Relaxed crystal structures

ZnGa2Te4 (I-42m), relaxed in r2SCAN:
{"group": "I-42m", "cell": {"a": 5.946, "c": 12.128}, "sites": [["Zn", "2a", 0, 0, 0], ["Ga", "4d", 0, 0.5, 0.25], ["Te", "8i", 0.2658, 0.2658, 0.1175]]}

HgGa2Te4 (Pc), relaxed in r2SCAN:
{"group": "Pn", "cell": {"a": 8.715, "b": 7.388, "c": 7.116, "beta": 89.82}, "sites": [["Hg", "2a", 0.25, 0.3377, 0], ["Ga", "2a", 0.4999, 0.8224, -0.003], ["Ga", "2a", 0.7479, 0.325, -0.0025], ["Te", "2a", 0.012, 0.8467, 0.3493], ["Te", "2a", 0.4868, 0.854, 0.3677], ["Te", "2a", 0.2612, 0.332, 0.3999], ["Te", "2a", 0.7365, 0.2992, 0.3693]]}

HgGa2Te4 (P-42c), relaxed in r2SCAN:
{"group": "P-42c", "cell": {"a": 6.205, "c": 11.947}, "sites": [["Hg", "2e", 0, 0, 0], ["Ga", "2f", 0.5, 0.5, 0], ["Ga", "2d", 0, 0.5, 0.25], ["Te", "8n", 0.2705, 0.2511, 0.137]]}

HgGa2Te4 (Cmc21), relaxed in r2SCAN:
{"group": "Cmc2_1", "cell": {"a": 8.459, "b": 15.213, "c": 7.135}, "sites": [["Hg", "4a", 0, 0.8378, 0], ["Ga", "8b", 0.2492, 0.0769, -0.0058], ["Te", "4a", 0, 0.3394, 0.3523], ["Te", "4a", 0, 0.8276, 0.3979], ["Te", "8b", 0.2783, 0.0837, 0.3643]]}

ZnGa2Te4 (P-42m), relaxed in r2SCAN:
{"group": "P-42m", "cell": {"a": 5.945, "c": 6.057}, "sites": [["Zn", "1a", 0, 0, 0], ["Ga", "2f", 0.5, 0, 0.5], ["Te", "4n", 0.2663, 0.2663, 0.2347]]}
